Relaxed crystal structures

CaIr2GaGe (P4/nmm), relaxed in r2SCAN:
{"group": "P4/nmm", "origin": 2, "cell": {"a": 4.162, "c": 10.345}, "sites": [["Ca", "2c", 0.25, 0.25, 0.2482], ["Ir", "2a", 0.75, 0.25, 0], ["Ir", "2c", 0.25, 0.25, 0.6369], ["Ga", "2b", 0.75, 0.25, 0.5], ["Ge", "2c", 0.25, 0.25, 0.8724]]}

CaIr2GaGe (I4mm), relaxed in r2SCAN:
{"group": "I4mm", "cell": {"a": 4.2, "c": 10.21}, "sites": [["Ca", "2a", 0, 0, 0], ["Ir", "4b", 0, 0.5, 0.248], ["Ga", "2a", 0, 0, 0.3751], ["Ge", "2a", 0, 0, 0.6277]]}

Ho4Ga3Ge (Pmm2), relaxed in r2SCAN:
{"group": "Pmm2", "cell": {"a": 3.983, "b": 4.293, "c": 10.717}, "sites": [["Ho", "1a", 0, 0, 0], ["Ho", "1b", 0, 0.5, 0.5], ["Ho", "1c", 0.5, 0, 0.2795], ["Ho", "1d", 0.5, 0.5, 0.7789], ["Ga", "1a", 0, 0, 0.7174], ["Ga", "1b", 0, 0.5, 0.2165], ["Ga", "1c", 0.5, 0, 0.5643], ["Ge", "1d", 0.5, 0.5, 0.0612]]}

SrRhGa4Ge2 (P4/mmm), relaxed in r2SCAN:
{"group": "P4/mmm", "cell": {"a": 4.308, "c": 8.326}, "sites": [["Sr", "1a", 0, 0, 0], ["Rh", "1b", 0, 0, 0.5], ["Ga", "4i", 0, 0.5, 0.3365], ["Ge", "2h", 0.5, 0.5, 0.1495]]}

Pt3Ga5Ge (C2/c), relaxed in r2SCAN:
{"group": "C2/c", "cell": {"a": 13.308, "b": 5.958, "c": 8.379, "beta": 108.48}, "sites": [["Pt", "4a", 0, 0, 0], ["Pt", "8f", 0.1646, 0.4951, 0.3325], ["Ga", "4e", 0, 0.748, 0.25], ["Ga", "8f", 0.1689, 0.2462, 0.0815], ["Ga", "8f", 0.1679, 0.2497, 0.5871], ["Ge", "4e", 0, 0.2447, 0.25]]}
